Relaxed surfaces of CuCdVO4 (Cmcm)

Miller indices refer to the conventional cell with roughly a = 5.9 Å, b = 9.1 Å, c = 6.6 Å. A slab's termination, or an adsorbate's site, needn't be the most stable one. Unless it was free, the lattice is the bulk crystal's, which may come from another functional.

A (001) slab (8 Cd, 8 Cu, 32 O and 8 V atoms), relaxed in r2SCAN:
56
Lattice="5.4016 0 0 -1.2225 9.9621 0 0 0 27.5434" pbc="T T F"
O 2.057 8.686 7.279
O 0.018 3.871 7.405
Cd 3.827 9.75 7.416
O -0.083 1.425 8.706
V 4.822 3.146 8.691
O 3.078 3.429 8.715
V 1.347 8.119 8.73
O 1.365 6.392 8.763
O -0.285 8.726 8.804
Cu 2.282 2.036 9.572
Cu -0.254 6.14 9.631
O 2.202 8.683 10.109
O 0.143 3.854 10.153
Cd 2.187 4.859 10.273
Cd 4.089 9.908 10.525
O 3.838 6.168 10.939
O 1.795 1.037 11.022
Cu 1.847 8.316 11.948
Cu -0.252 3.52 11.962
O 2.763 3.518 12.132
O 4.354 1.203 12.187
O 1.032 6.251 12.174
O -0.614 8.505 12.197
V 2.714 1.774 12.29
V -0.63 6.774 12.285
Cd 2.083 4.973 13.721
Cd 0.002 0.008 13.83
O 2.001 1.323 13.765
O 0.08 3.66 13.793
O 4.074 6.284 13.758
O 2.185 8.653 13.795
V 4.765 3.205 15.265
V 1.488 8.165 15.268
O 4.726 1.462 15.419
O 3.123 3.768 15.366
O 1.489 6.437 15.36
O -0.179 8.677 15.375
Cu 2.312 1.475 15.599
Cu 4.386 6.66 15.608
O 0.278 3.943 16.537
O 2.417 8.783 16.613
Cd 2.165 5.027 17.031
Cd 5.29 0.129 17.28
O 1.93 1.139 17.409
O 4.042 6.267 17.447
Cu 1.107 8.809 17.918
Cu -0.229 2.942 17.976
O 1.127 6.215 18.747
O 4.396 1.547 18.846
V -0.501 6.831 18.824
O -0.508 8.56 18.788
V 2.655 1.846 18.872
O 2.196 3.574 18.857
Cd 2.421 5.221 20.143
O 2.052 1.129 20.16
O 4.194 6.277 20.281

A (001) slab with H2O added as an adsorbate (8 Cd, 8 Cu, 2 H, 33 O and 8 V atoms), relaxed in r2SCAN with the first 17 atoms held:
59
Lattice="5.4016 0 0 -1.2225 9.9621 0 0 0 27.5434" pbc="T T F"
O 2.05 8.715 6.022
O 0.003 3.933 6.169
Cd 3.811 9.788 6.17
O -0.037 1.463 7.441
V 4.816 3.175 7.44
O 3.07 3.43 7.459
O 1.364 6.413 7.513
V 1.341 8.14 7.472
O -0.295 8.737 7.539
Cu 2.247 2.044 8.303
Cu -0.267 6.167 8.359
O 0.13 3.876 8.906
O 2.188 8.713 8.854
Cd 2.18 4.873 9.019
Cd 4.089 9.899 9.271
O 3.832 6.193 9.675
O 1.769 1.056 9.767
Cu -0.263 3.528 10.715
Cu 1.83 8.347 10.694
O 4.34 1.187 10.918
O 2.778 3.522 10.868
O 1.03 6.228 10.907
O -0.571 8.509 10.944
V 2.707 1.779 11.029
V -0.62 6.776 11.016
O 2.005 1.336 12.513
O 0.1 3.651 12.546
Cd 2.078 4.967 12.469
O 4.064 6.28 12.478
O 2.196 8.64 12.543
Cd 0.005 0.024 12.562
V 4.772 3.187 14.013
V 1.484 8.171 14.014
O 3.151 3.805 14.105
O 1.363 6.437 14.099
O -0.139 8.782 14.139
O 4.678 1.445 14.15
Cu 4.444 6.491 14.311
Cu 2.387 1.473 14.353
O 0.307 3.846 15.316
O 2.45 8.73 15.361
Cd 2.138 5.065 15.778
Cd -1.199 9.922 15.996
O 4.021 6.284 16.136
O 1.94 1.177 16.171
Cu -0.214 2.745 16.68
Cu 1.214 8.616 16.705
O 2.706 3.61 17.409
V 2.776 1.879 17.55
O 4.442 1.309 17.551
O 0.972 5.922 17.588
V -0.577 6.705 17.595
O -0.369 8.438 17.604
O 2.062 1.499 18.982
O 3.96 6.207 18.962
Cd 2.239 4.987 19.066
H 1.676 2.585 19.928
O 1.504 3.459 20.458
H 0.565 3.473 20.661

A (001) slab with NH3 added as an adsorbate (8 Cd, 8 Cu, 3 H, 1 N, 32 O and 8 V atoms), relaxed in r2SCAN with the first 17 atoms held:
60
Lattice="5.4016 0 0 -1.2225 9.9621 0 0 0 27.5434" pbc="T T F"
O 2.05 8.715 6.022
O 0.003 3.933 6.169
Cd 3.811 9.788 6.17
O -0.037 1.463 7.441
V 4.816 3.175 7.44
O 3.07 3.43 7.459
O 1.364 6.413 7.513
V 1.341 8.14 7.472
O -0.295 8.737 7.539
Cu 2.247 2.044 8.303
Cu -0.267 6.167 8.359
O 0.13 3.876 8.906
O 2.188 8.713 8.854
Cd 2.18 4.873 9.019
Cd 4.089 9.899 9.271
O 3.832 6.193 9.675
O 1.769 1.056 9.767
Cu -0.259 3.528 10.717
Cu 1.832 8.356 10.697
O 4.339 1.182 10.92
O 2.785 3.519 10.864
O 1.032 6.233 10.902
O -0.574 8.511 10.944
V 2.707 1.776 11.031
V -0.619 6.777 11.014
O 2.005 1.335 12.515
O 0.115 3.648 12.546
Cd 2.084 4.969 12.454
O 4.066 6.28 12.476
Cd 0.001 0.02 12.568
O 2.188 8.648 12.551
V 4.782 3.182 14.01
V 1.475 8.173 14.02
O 3.159 3.798 14.084
O 1.378 6.437 14.088
O -0.158 8.759 14.142
O 4.679 1.443 14.153
Cu 4.46 6.508 14.307
Cu 2.352 1.463 14.359
O 0.304 3.836 15.323
O 2.42 8.738 15.378
Cd 2.172 5.057 15.734
Cd 4.151 9.949 16.021
O 4.089 6.271 16.139
O 1.909 1.165 16.177
Cu -0.247 2.749 16.69
Cu 1.157 8.677 16.714
O 2.677 3.64 17.388
O 1.116 6.07 17.496
O 4.398 1.336 17.595
V 2.722 1.904 17.566
V -0.489 6.705 17.573
O -0.425 8.445 17.633
O 1.977 1.556 18.967
Cd 2.323 5.061 19.027
O 4.176 6.042 18.981
H 0.934 2.959 19.793
H -0.075 4.318 19.814
N 0.807 3.923 20.14
H 0.8 3.907 21.151

A (001) slab (8 Cd, 8 Cu, 32 O and 8 V atoms), relaxed in r2SCAN with the first 17 atoms held:
56
Lattice="5.4016 0 0 -1.2225 9.9621 0 0 0 27.5434" pbc="T T F"
O 2.05 8.715 6.022
O 0.003 3.933 6.169
Cd 3.811 9.788 6.17
O -0.037 1.463 7.441
V 4.816 3.175 7.44
O 3.07 3.43 7.459
O 1.364 6.413 7.513
V 1.341 8.14 7.472
O -0.295 8.737 7.539
Cu 2.247 2.044 8.303
Cu -0.267 6.167 8.359
O 0.13 3.876 8.906
O 2.188 8.713 8.854
Cd 2.18 4.873 9.019
Cd 4.089 9.899 9.271
O 3.832 6.193 9.675
O 1.769 1.056 9.767
Cu -0.271 3.525 10.71
Cu 1.823 8.359 10.694
O 4.341 1.185 10.924
O 2.779 3.522 10.869
O 1.026 6.228 10.907
O -0.573 8.508 10.943
V 2.709 1.778 11.026
V -0.623 6.775 11.022
O 1.994 1.333 12.502
O 0.088 3.649 12.537
Cd 2.084 4.971 12.461
O 4.074 6.286 12.493
O 2.187 8.657 12.543
Cd -0.001 0.009 12.575
V 4.775 3.203 14.013
V 1.484 8.166 14.015
O 3.142 3.792 14.114
O 1.442 6.434 14.094
O -0.168 8.708 14.129
O 4.708 1.458 14.168
Cu 2.351 1.459 14.329
Cu 4.428 6.597 14.343
O 0.311 3.925 15.273
O 2.427 8.75 15.363
Cd 2.172 5.042 15.766
Cd 5.303 0.108 16.015
O 1.951 1.104 16.133
O 4.073 6.232 16.182
Cu -0.165 2.934 16.736
Cu 1.123 8.777 16.678
O 1.155 6.208 17.496
O -0.507 8.531 17.526
O 4.413 1.547 17.578
V 2.668 1.805 17.599
O 2.121 3.518 17.597
V -0.483 6.803 17.564
O 2.082 1.049 18.872
Cd 2.446 5.157 18.868
O 4.211 6.225 19.013
